Relaxed structures from a DFT study of a Si dangling bond (backed by two C and one N) near the interface of nitrided SiO2 on 4H-SiC(11-20)

They can include metastable forms and reference structures, such as a clean host or a free molecule. Learned potentials proposed many of the starting structures, and made any amorphous part.

A reaction's end (C68FH5N12O61Si107), relaxed in r2SCAN:
254
Lattice="10.6618 0 0 0 10.0772 0 0.2082 1.0451 27.3764" pbc="T T T"
Si 2.634 0.174 0.592
C 2.724 2.134 0.553
Si 0.949 2.885 0.628
Si 8.015 0.402 0.725
Si 9.951 5.39 0.677
Si 6.197 7.819 0.705
C 6.302 9.692 0.697
Si 6.268 2.857 0.774
N 0.876 4.648 0.847
Si 4.587 5.289 0.769
Si 0.934 7.846 0.766
N 1.004 9.609 0.846
N 7.853 2.154 0.903
N 6.212 4.609 0.891
N 4.623 7.041 0.901
N 10.009 7.141 0.895
C 0.041 2.132 2.126
C 8.934 4.672 2.119
C 7.204 7.176 2.148
C 3.617 9.664 2.123
Si 0.074 0.243 2.166
Si 5.375 0.268 2.194
C 5.347 2.151 2.237
Si 3.582 2.749 2.193
Si 8.911 2.781 2.169
C 3.582 4.646 2.213
Si 1.819 5.277 2.197
Si 7.164 5.289 2.191
C 1.873 7.158 2.215
Si 3.645 7.757 2.202
Si 8.978 7.803 2.176
C 8.961 9.704 2.156
Si 2.718 0.224 3.705
Si 8.068 0.253 3.731
C 2.693 2.123 3.719
C 8.063 2.156 3.744
Si 0.918 2.757 3.715
C 0.934 4.65 3.743
Si 9.821 5.288 3.721
C 9.829 7.189 3.745
Si 0.956 7.799 3.749
Si 6.297 7.804 3.727
C 0.938 9.692 3.736
C 6.285 9.696 3.724
Si 6.27 2.772 3.755
C 6.284 4.666 3.754
Si 4.493 5.279 3.755
C 4.516 7.18 3.761
Si 0.059 0.245 5.278
Si 5.393 0.245 5.267
C 0.049 2.139 5.269
C 5.38 2.14 5.279
Si 3.599 2.756 5.267
Si 8.938 2.767 5.283
C 3.603 4.646 5.285
C 8.938 4.657 5.269
Si 1.825 5.278 5.279
Si 7.163 5.289 5.285
C 1.84 7.176 5.283
C 7.174 7.183 5.271
Si 3.619 7.802 5.285
Si 8.948 7.806 5.281
C 3.613 9.691 5.26
C 8.944 9.694 5.275
C 2.715 2.139 6.813
C 8.047 2.143 6.823
Si 0.939 2.763 6.81
Si 6.269 2.767 6.813
C 0.94 4.651 6.819
C 6.273 4.656 6.823
Si 4.495 5.283 6.821
Si 9.829 5.286 6.812
C 4.503 7.179 6.824
C 9.835 7.181 6.817
Si 0.95 7.803 6.817
Si 6.279 7.805 6.808
C 0.946 9.691 6.823
C 6.276 9.693 6.81
Si 2.722 10.322 6.81
Si 8.054 10.326 6.814
C 5.379 2.143 8.34
C 1.838 7.179 8.35
C 7.17 7.182 8.341
Si 5.387 10.326 8.347
C 10.713 2.139 8.352
Si 3.603 2.765 8.356
Si 8.937 2.764 8.362
C 3.606 4.654 8.357
C 8.938 4.653 8.353
Si 1.829 5.284 8.354
Si 7.164 5.29 8.357
Si 3.614 7.805 8.36
Si 8.946 7.804 8.351
C 3.609 9.695 8.356
C 8.943 9.694 8.356
Si 10.72 10.323 8.367
C 2.709 2.141 9.904
C 8.041 2.142 9.904
Si 0.93 2.76 9.895
Si 6.265 2.772 9.87
C 0.937 4.649 9.892
C 6.274 4.66 9.898
Si 4.498 5.287 9.893
Si 9.822 5.282 9.893
C 4.51 7.184 9.899
C 9.839 7.178 9.884
Si 0.956 7.801 9.886
Si 6.286 7.806 9.878
C 0.947 9.69 9.919
C 6.278 9.694 9.882
Si 2.724 10.322 9.906
Si 8.054 10.325 9.896
C 10.695 2.134 11.432
C 5.386 2.158 11.388
Si 3.591 2.768 11.446
C 8.922 4.648 11.442
C 3.621 4.661 11.431
Si 1.836 5.274 11.422
Si 7.148 5.293 11.445
C 1.853 7.182 11.409
C 7.178 7.188 11.407
Si 3.634 7.805 11.445
Si 8.964 7.807 11.419
C 8.937 9.7 11.441
Si 5.401 10.333 11.417
Si 8.916 2.755 11.454
C 3.614 9.703 11.456
Si 10.716 10.314 11.471
Si 9.849 5.299 12.945
C 9.894 7.181 12.948
C 2.643 2.145 13.021
Si 0.887 2.731 12.991
Si 6.235 2.773 12.95
C 0.93 4.633 12.966
C 6.264 4.667 13.047
Si 4.48 5.293 12.998
C 4.556 7.175 13.009
Si 1 7.794 12.967
Si 6.322 7.807 12.964
C 6.296 9.695 12.969
Si 2.705 10.338 13.007
Si 8.07 10.302 13.015
C 8.013 2.135 13.055
C 0.948 9.683 13.076
N 5.148 2.091 14.111
N 2.013 7.104 14.232
N 10.571 2.023 14.32
N 3.488 4.621 14.305
N 7.338 7.167 14.25
N 9.013 9.589 14.348
Si 3.624 2.864 14.448
Si 1.884 5.37 14.403
Si 8.945 7.831 14.427
Si 5.331 10.453 14.38
Si 9.015 2.804 14.492
C 9.007 4.685 14.532
Si 7.248 5.42 14.493
Si 3.592 7.809 14.481
C 3.641 9.671 14.488
Si 10.598 10.338 14.562
H 3.133 10.024 15.396
O 0.922 5.155 15.724
O 9.649 7.12 15.741
O 6.287 10.245 15.664
O 8.363 2.272 15.943
O 6.589 5.16 15.935
Si 9.988 5.513 15.907
O 4.192 7.27 15.893
O 3.154 2.512 15.986
O 0.44 9.92 16.083
H 6.915 2.571 16.174
F 5.971 2.801 16.288
H 8.886 2.458 16.734
O 4.188 4.665 17.125
Si 6.343 9.989 17.236
Si 5.766 5.043 17.311
Si 3.366 3.307 17.407
O 9.546 5.038 17.397
Si 4.574 7.554 17.439
O 5.069 9.08 17.601
O 7.735 9.279 17.594
Si 0.502 10.008 17.72
O 5.747 6.549 17.906
O 6.409 1.247 18.111
O 0.312 1.494 18.092
O 1.917 3.562 18.062
O 1.928 9.529 18.313
O 6.413 4.023 18.398
O 3.293 7.35 18.405
O 4.221 2.502 18.536
O 10.051 9.17 18.561
Si 5.819 2.565 18.82
Si 0.942 2.674 18.997
Si 9.876 5.051 18.985
Si 8.496 9.287 19.02
O 0.424 6.087 19.301
Si 2.709 8.533 19.336
O 10.335 3.57 19.442
O 7.871 8.032 19.821
O 8.616 5.507 19.898
O 8.267 10.592 19.971
O 3.961 9.259 20.051
O 1.788 2.128 20.256
O 6.285 2.378 20.35
O 1.755 7.948 20.511
Si 0.645 6.81 20.742
Si 8.419 6.867 20.78
Si 7.199 1.203 20.996
O 9.884 7.408 21.246
Si 4.56 9.749 21.465
O 6.141 10.127 21.461
Si 2.338 1.812 21.73
O 3.725 1.005 21.807
O 1.027 5.711 21.877
O 7.456 6.607 22.04
O 8.071 1.927 22.164
O 1.164 0.962 22.464
O 4.3 8.565 22.537
O 2.652 3.144 22.603
O 9.689 4.101 22.64
O 7.01 4.2 22.958
Si 8.337 3.262 23.052
Si 0.185 5.149 23.149
Si 6.839 5.778 23.302
O 5.304 6.293 23.569
Si 4.943 7.872 23.843
O 10.18 6.353 23.968
O 6.395 8.529 24.053
Si 1.027 10.836 24.063
Si 2.327 3.384 24.172
O 1.224 4.545 24.22
O 10.144 10.706 24.447
O 1.925 9.585 24.513
O 8.61 2.79 24.587
O 7.691 5.976 24.676
O 1.653 2.057 24.806
O 8.89 8.254 25.04
O 7.568 10.523 25.014
O 3.61 3.739 25.073
Si 9.101 6.654 25.11
O 4.015 8.218 25.139
Si 8.906 1.327 25.199
Si 7.436 8.933 25.192
Si 2.857 9.171 25.765
Si 4.046 3.993 26.606
O 9.542 6.123 26.576
O 6.912 8.399 26.619
O 3.396 10.492 26.61
O 9.178 1.308 26.786
O 5.599 3.476 26.821
H 0.412 3.621 26.77
O 4.114 5.622 26.835
O 1.887 8.372 26.788
H 5.973 11.085 27.182

A reaction's end (C68FH3N12O60Si107), relaxed in r2SCAN:
251
Lattice="10.6618 0 0 0 10.0772 0 0.2082 1.0451 27.3764" pbc="T T T"
Si 2.634 0.173 0.597
C 2.723 2.134 0.56
Si 0.947 2.884 0.634
Si 8.015 0.404 0.725
Si 9.949 5.389 0.679
Si 6.196 7.819 0.709
C 6.302 9.692 0.7
Si 6.266 2.856 0.78
Si 4.587 5.289 0.775
Si 0.934 7.845 0.77
N 1.004 9.608 0.85
N 7.852 2.154 0.908
N 0.875 4.646 0.851
N 6.211 4.609 0.896
N 4.622 7.041 0.906
N 10.008 7.139 0.898
C 0.04 2.131 2.131
C 8.933 4.671 2.123
C 3.617 9.662 2.127
Si 0.074 0.242 2.169
Si 5.374 0.267 2.198
C 5.346 2.15 2.244
Si 3.581 2.748 2.201
Si 8.911 2.781 2.174
C 3.581 4.645 2.218
Si 1.818 5.276 2.201
Si 7.163 5.288 2.196
C 1.873 7.157 2.219
C 7.203 7.175 2.151
Si 3.644 7.756 2.207
Si 8.978 7.802 2.179
C 8.961 9.704 2.156
Si 2.718 0.222 3.71
Si 8.068 0.251 3.733
C 2.693 2.121 3.726
C 8.063 2.154 3.749
Si 0.917 2.755 3.721
C 0.933 4.648 3.747
Si 9.82 5.286 3.725
C 9.829 7.187 3.749
Si 6.297 7.802 3.732
C 0.937 9.69 3.74
C 6.285 9.694 3.728
Si 6.27 2.77 3.762
C 6.283 4.664 3.758
Si 4.493 5.277 3.761
C 4.515 7.179 3.765
Si 0.956 7.797 3.753
Si 0.059 0.243 5.282
Si 5.393 0.242 5.272
C 0.049 2.137 5.275
C 5.38 2.138 5.288
Si 3.599 2.754 5.275
Si 8.937 2.765 5.288
C 3.603 4.644 5.29
C 8.938 4.654 5.273
Si 1.825 5.276 5.284
Si 7.163 5.287 5.289
C 1.84 7.174 5.287
C 7.173 7.181 5.276
Si 3.619 7.8 5.29
Si 8.948 7.804 5.285
C 3.613 9.689 5.264
C 8.944 9.692 5.277
C 2.716 2.136 6.821
C 8.047 2.141 6.828
Si 0.939 2.76 6.816
Si 6.269 2.764 6.824
C 0.941 4.649 6.823
C 6.273 4.653 6.826
Si 4.495 5.28 6.825
Si 9.829 5.284 6.816
C 4.503 7.177 6.828
C 9.835 7.178 6.821
Si 0.95 7.8 6.821
Si 6.279 7.803 6.813
C 0.946 9.689 6.827
C 6.276 9.691 6.813
Si 2.722 10.32 6.814
Si 8.054 10.323 6.818
C 7.17 7.178 8.347
Si 5.387 10.323 8.35
C 5.38 2.14 8.356
C 10.713 2.136 8.359
Si 3.604 2.762 8.365
Si 8.937 2.761 8.367
C 8.938 4.65 8.357
C 3.606 4.651 8.362
Si 1.829 5.281 8.359
Si 7.163 5.285 8.359
C 1.839 7.176 8.354
Si 3.614 7.802 8.364
Si 8.946 7.801 8.355
C 3.609 9.692 8.359
C 8.944 9.69 8.359
Si 10.72 10.319 8.371
C 2.713 2.138 9.913
C 8.043 2.138 9.911
Si 0.933 2.756 9.902
Si 6.266 2.766 9.892
C 0.939 4.646 9.896
C 6.273 4.654 9.897
Si 4.498 5.284 9.896
Si 9.824 5.278 9.898
C 4.51 7.181 9.904
C 9.839 7.173 9.888
Si 0.956 7.797 9.891
Si 6.287 7.803 9.884
C 0.947 9.687 9.922
C 6.278 9.691 9.881
Si 2.724 10.319 9.909
Si 8.056 10.321 9.899
C 10.706 2.131 11.441
C 5.384 2.15 11.425
C 8.925 4.643 11.445
C 3.62 4.659 11.435
Si 1.834 5.271 11.427
Si 7.151 5.288 11.436
C 1.85 7.178 11.414
C 7.178 7.185 11.415
Si 3.631 7.802 11.449
Si 8.965 7.802 11.424
C 8.941 9.694 11.442
Si 5.4 10.326 11.414
Si 8.922 2.749 11.459
Si 3.594 2.767 11.457
C 3.612 9.699 11.456
Si 10.719 10.31 11.475
C 2.668 2.146 13.041
C 8.022 2.129 13.049
Si 0.896 2.725 13.007
Si 6.249 2.773 12.984
C 0.932 4.628 12.974
C 6.266 4.662 13.015
Si 4.481 5.292 12.997
Si 9.847 5.287 12.954
C 4.554 7.174 13.015
C 9.889 7.172 12.955
Si 0.996 7.791 12.972
Si 6.32 7.8 12.975
C 6.294 9.696 12.954
Si 2.706 10.338 13.007
Si 8.072 10.298 13.014
C 0.95 9.68 13.079
N 2.014 7.107 14.238
N 10.571 2.012 14.323
N 5.223 2.143 14.259
N 3.492 4.627 14.312
N 7.325 7.138 14.273
N 9.011 9.577 14.347
Si 1.883 5.372 14.411
Si 8.938 7.817 14.436
Si 5.347 10.456 14.377
Si 9.01 2.784 14.504
Si 3.643 2.875 14.475
C 8.999 4.667 14.544
Si 7.239 5.38 14.465
Si 3.59 7.821 14.481
C 3.649 9.687 14.484
Si 10.597 10.329 14.567
H 3.14 10.042 15.39
O 6.341 10.108 15.588
O 0.919 5.152 15.728
O 9.646 7.109 15.744
O 6.458 4.933 15.805
F 8.407 2.255 15.881
Si 9.98 5.499 15.919
O 4.179 7.309 15.905
O 3.142 2.522 16.002
O 0.445 9.9 16.08
O 4.151 4.681 17.124
Si 5.737 5.04 17.229
Si 6.387 10.005 17.17
Si 3.327 3.324 17.42
O 9.534 5.061 17.409
Si 4.632 7.581 17.431
O 5.128 9.103 17.623
O 7.768 9.325 17.592
Si 0.53 9.973 17.716
O 6.376 1.385 17.809
O 5.837 6.554 17.772
O 0.396 1.444 18.123
O 1.889 3.586 18.081
O 6.403 3.986 18.245
O 1.953 9.429 18.263
O 4.205 2.515 18.526
O 3.416 7.322 18.463
O 10.076 9.148 18.57
Si 5.816 2.561 18.727
Si 0.936 2.665 19.013
Si 9.864 5.021 18.99
Si 8.522 9.284 19.012
O 0.427 6.041 19.316
Si 2.741 8.501 19.338
O 10.309 3.536 19.445
O 7.887 8.027 19.805
O 8.608 5.492 19.909
O 8.261 10.593 19.942
O 3.943 9.303 20.059
O 6.299 2.339 20.238
O 1.804 2.161 20.276
O 1.782 7.906 20.501
Si 0.657 6.783 20.742
Si 8.428 6.864 20.774
Si 7.202 1.206 20.964
O 9.898 7.397 21.237
Si 4.558 9.775 21.472
O 6.142 10.145 21.454
Si 2.347 1.832 21.746
O 3.74 1.036 21.832
O 1.037 5.705 21.896
O 7.461 6.625 22.037
O 8.054 1.957 22.125
O 1.173 0.97 22.471
O 4.302 8.584 22.535
O 2.647 3.164 22.624
O 9.685 4.11 22.641
O 7.004 4.216 22.941
Si 8.327 3.274 23.037
Si 0.182 5.151 23.161
Si 6.838 5.793 23.294
O 5.302 6.305 23.557
Si 4.94 7.883 23.839
O 10.177 6.361 23.97
O 6.394 8.533 24.054
Si 1.023 10.841 24.067
Si 2.317 3.389 24.192
O 1.205 4.543 24.245
O 10.136 10.716 24.438
O 1.913 9.585 24.52
O 8.589 2.788 24.569
O 7.687 5.983 24.671
O 1.649 2.057 24.819
O 8.887 8.259 25.046
O 7.561 10.525 25.015
O 3.604 3.744 25.086
Si 9.096 6.659 25.113
O 4.011 8.222 25.135
Si 8.897 1.333 25.193
Si 7.432 8.935 25.195
Si 2.852 9.173 25.768
Si 4.044 3.995 26.616
O 9.537 6.124 26.578
O 6.906 8.4 26.621
O 3.394 10.492 26.613
O 9.172 1.319 26.78
O 5.597 3.477 26.828
H 0.411 3.618 26.777
O 4.112 5.623 26.842
O 1.888 8.37 26.793
H 5.971 11.084 27.186

A reaction's end (C68FH5N12O61Si107), relaxed in HSE06:
254
Lattice="10.6618 0 0 0 10.0772 0 0.2082 1.0451 27.3764" pbc="T T T"
Si 2.631 0.173 0.612
C 2.722 2.134 0.58
Si 8.011 0.404 0.74
Si 0.949 2.885 0.651
Si 9.951 5.392 0.687
Si 6.199 7.818 0.724
C 6.301 9.691 0.716
Si 6.263 2.854 0.798
Si 4.592 5.286 0.796
Si 0.934 7.848 0.783
N 7.847 2.151 0.925
N 0.873 4.646 0.863
N 6.212 4.604 0.913
N 4.631 7.036 0.924
N 10.014 7.139 0.915
N 1.005 9.609 0.868
C 0.039 2.13 2.142
C 8.935 4.669 2.128
C 3.619 9.659 2.135
Si 0.075 0.241 2.182
Si 5.375 0.264 2.21
Si 3.581 2.745 2.212
Si 8.91 2.778 2.184
C 3.582 4.642 2.231
Si 1.819 5.275 2.209
Si 7.166 5.285 2.207
C 1.879 7.155 2.224
C 7.21 7.171 2.16
Si 3.65 7.753 2.216
Si 8.983 7.8 2.19
C 8.963 9.702 2.165
C 5.344 2.146 2.257
Si 2.721 0.218 3.714
Si 8.071 0.249 3.737
C 2.693 2.117 3.733
Si 0.919 2.752 3.725
Si 9.825 5.284 3.726
Si 6.302 7.798 3.735
C 0.941 9.687 3.745
C 6.289 9.691 3.732
C 8.064 2.151 3.755
Si 6.273 2.767 3.767
C 0.936 4.645 3.751
C 6.287 4.661 3.764
Si 4.497 5.275 3.766
C 4.522 7.175 3.771
C 9.836 7.184 3.753
Si 0.961 7.794 3.755
Si 0.063 0.239 5.283
Si 5.397 0.239 5.271
C 0.051 2.133 5.275
C 5.382 2.133 5.289
Si 3.602 2.75 5.275
Si 8.942 2.761 5.288
C 3.608 4.64 5.291
C 8.943 4.651 5.271
Si 1.831 5.273 5.283
Si 7.169 5.283 5.29
C 1.848 7.17 5.285
C 7.182 7.177 5.274
Si 3.625 7.796 5.29
Si 8.955 7.8 5.284
C 3.618 9.685 5.264
C 8.949 9.688 5.276
C 2.72 2.132 6.818
C 8.051 2.136 6.822
Si 0.945 2.756 6.811
Si 6.274 2.76 6.819
C 0.947 4.644 6.818
C 6.279 4.649 6.823
Si 4.503 5.276 6.821
Si 9.837 5.28 6.809
C 4.512 7.172 6.824
C 9.844 7.173 6.815
Si 0.957 7.796 6.814
Si 6.287 7.798 6.807
C 0.953 9.684 6.822
C 6.283 9.686 6.807
Si 2.727 10.316 6.81
Si 8.059 10.319 6.812
C 5.385 2.135 8.347
C 10.719 2.131 8.348
C 8.946 4.645 8.347
Si 1.839 5.276 8.348
C 1.849 7.17 8.342
C 7.181 7.172 8.336
Si 8.955 7.795 8.344
C 3.617 9.687 8.35
C 8.952 9.684 8.347
Si 5.394 10.318 8.339
Si 3.611 2.757 8.358
Si 8.944 2.756 8.354
C 3.614 4.646 8.354
Si 7.173 5.28 8.351
Si 3.623 7.797 8.356
Si 0.065 10.315 8.362
C 2.72 2.132 9.904
C 8.05 2.132 9.89
Si 0.943 2.751 9.886
Si 6.273 2.76 9.877
C 0.948 4.64 9.881
C 6.282 4.648 9.886
Si 4.509 5.278 9.884
Si 9.834 5.273 9.882
C 4.521 7.175 9.891
C 9.851 7.167 9.872
Si 0.966 7.792 9.873
Si 6.296 7.797 9.869
C 0.957 9.681 9.909
C 6.287 9.685 9.864
Si 2.732 10.313 9.896
Si 8.064 10.315 9.882
C 5.391 2.144 11.405
C 10.716 2.124 11.419
Si 8.933 2.742 11.427
Si 3.603 2.761 11.447
C 8.935 4.636 11.425
C 3.631 4.653 11.418
Si 1.847 5.266 11.407
Si 7.161 5.28 11.423
C 1.863 7.172 11.391
C 7.19 7.176 11.394
Si 3.643 7.795 11.434
Si 8.976 7.795 11.402
C 3.622 9.693 11.438
C 8.953 9.687 11.419
Si 5.409 10.32 11.394
Si 10.729 10.304 11.458
C 0.944 4.62 12.947
Si 9.862 5.285 12.926
C 9.904 7.167 12.928
Si 1.009 7.786 12.943
Si 6.333 7.791 12.949
C 6.31 9.687 12.922
C 2.683 2.14 13.033
C 8.03 2.121 13
Si 0.912 2.719 12.979
Si 6.256 2.76 12.96
C 6.277 4.652 13.005
Si 4.492 5.283 12.978
C 4.567 7.167 12.999
Si 2.717 10.333 12.984
Si 8.086 10.288 12.983
C 0.96 9.676 13.059
N 5.242 2.118 14.234
N 2.023 7.097 14.198
N 7.344 7.129 14.237
N 10.577 2.009 14.286
N 3.503 4.615 14.284
N 9.026 9.569 14.317
Si 5.362 10.43 14.348
Si 9.027 2.789 14.422
Si 1.899 5.365 14.376
Si 7.255 5.379 14.448
Si 8.95 7.809 14.402
Si 3.669 2.865 14.474
C 9.017 4.663 14.516
Si 3.591 7.817 14.458
C 3.656 9.68 14.451
Si 10.605 10.328 14.545
H 3.158 10.039 15.36
O 6.333 9.988 15.549
O 0.934 5.154 15.69
O 9.65 7.101 15.714
F 8.374 2.235 15.771
O 6.52 4.956 15.82
Si 10.004 5.499 15.89
O 4.127 7.315 15.901
O 3.207 2.537 16.017
O 0.44 9.943 16.073
O 4.183 4.727 17.057
Si 6.268 10.051 17.139
Si 5.756 5.088 17.223
Si 3.388 3.374 17.422
O 9.593 5.06 17.396
Si 4.586 7.595 17.422
O 6.057 1.491 17.536
H 8.504 2.49 17.489
O 5.029 9.13 17.599
O 5.829 6.612 17.736
O 7.636 9.493 17.716
Si 0.522 10.002 17.712
O 0.5 1.477 18.134
O 1.934 3.643 18.052
O 6.387 4.068 18.286
O 1.909 9.389 18.273
O 8.329 2.219 18.391
O 3.404 7.319 18.488
O 10.013 9.226 18.521
O 4.219 2.673 18.616
Si 5.859 2.59 18.686
H 9.041 2.577 18.927
Si 1.048 2.702 19.009
Si 9.926 5.059 18.977
Si 8.485 9.303 19.056
O 0.454 6.1 19.31
O 10.416 3.58 19.445
Si 2.725 8.501 19.356
O 7.901 7.939 19.704
O 8.666 5.458 19.914
O 3.913 9.321 20.08
O 6.288 2.189 20.173
O 8.3 10.425 20.205
O 1.87 2.205 20.292
O 1.778 7.925 20.54
Si 8.428 6.844 20.746
Si 0.647 6.809 20.76
Si 7.173 1.151 21.034
O 9.878 7.412 21.231
Si 4.517 9.764 21.507
O 6.094 10.125 21.546
Si 2.359 1.861 21.775
O 3.715 1.021 21.893
O 0.998 5.706 21.896
O 7.447 6.616 22.002
O 7.986 1.99 22.159
O 1.153 1.028 22.479
O 4.254 8.559 22.55
O 2.675 3.187 22.649
O 9.651 4.122 22.681
O 6.974 4.24 22.964
Si 8.288 3.293 23.07
Si 10.822 5.16 23.174
Si 6.829 5.82 23.287
O 5.296 6.32 23.563
Si 4.914 7.888 23.854
O 10.182 6.381 23.986
O 6.362 8.545 24.076
Si 1.006 10.877 24.072
Si 2.317 3.412 24.207
O 1.198 4.555 24.242
O 10.12 10.755 24.442
O 1.888 9.617 24.528
O 8.548 2.801 24.597
O 7.691 6.014 24.654
O 1.642 2.082 24.828
O 8.873 8.277 25.05
O 7.546 10.53 25.026
O 3.592 3.764 25.113
Si 9.094 6.681 25.118
O 3.979 8.235 25.141
Si 8.874 1.346 25.205
Si 7.414 8.943 25.204
Si 2.827 9.191 25.77
Si 4.043 4 26.64
O 9.533 6.147 26.584
O 6.904 8.409 26.634
O 3.378 10.499 26.623
O 9.155 1.323 26.789
O 5.591 3.478 26.848
H 0.418 3.621 26.792
O 1.87 8.386 26.795
O 4.115 5.625 26.866
H 5.972 11.082 27.201
